Relaxed structures: P4/mmm FePt(101) on P4/mmm CoPt(101)

1 cell of FePt(101) on 1 of CoPt(101), with [010] along [010]; the film is strained by −0.7% and −2.0% in the plane and +1.5% along its normal. The learned potential PET-MAD placed the film on the substrate, for up to three pairs of terminations. DFT then relaxed up to 6 Å on each side of the interface, with the rest of the substrate held and the rest of the film rigid, and the same atoms of each slab alone.

The interface (6 Co, 6 Fe and 12 Pt atoms), relaxed in r2SCAN+rVV10:
24
Lattice="2.6719 0 0 0 4.573 0 0 0 38.4" pbc="T T F"
Co 0 1.34 7.148
Pt 1.336 3.627 7.148
Pt 1.336 0.615 9.316
Co 0 2.901 9.316
Pt 1.336 2.176 11.485
Co 0 4.463 11.485
Pt 1.336 3.737 13.646
Co 0 1.45 13.658
Pt 1.337 0.718 15.818
Co 0 2.997 15.796
Pt 1.337 2.294 17.975
Co 0.001 4.563 17.997
Fe 0.002 1.576 20.14
Pt 1.338 3.914 20.18
Pt 1.338 2.224 22.359
Fe 0.002 4.508 22.403
Pt 1.338 0.663 24.595
Fe 0.002 2.949 24.568
Fe 0.002 1.341 26.792
Pt 1.338 3.628 26.792
Pt 1.338 2.023 29.022
Fe 0.002 4.309 29.022
Pt 1.338 0.418 31.252
Fe 0.002 2.705 31.252

The strained slab of P4/mmm FePt(101) alone (6 Fe and 6 Pt atoms), relaxed in r2SCAN+rVV10:
12
Lattice="2.6719 0 0 0 4.573 0 0 0 25.6" pbc="T T F"
Fe 0.003 2.105 7.146
Pt 1.339 4.405 7.428
Pt 1.339 2.183 9.386
Fe 0.003 4.445 9.631
Pt 1.339 0.681 11.729
Fe 0.003 2.937 11.681
Fe 0.003 1.381 13.915
Pt 1.339 3.668 13.915
Pt 1.339 2.063 16.145
Fe 0.003 4.349 16.145
Pt 1.339 0.458 18.375
Fe 0.003 2.745 18.375
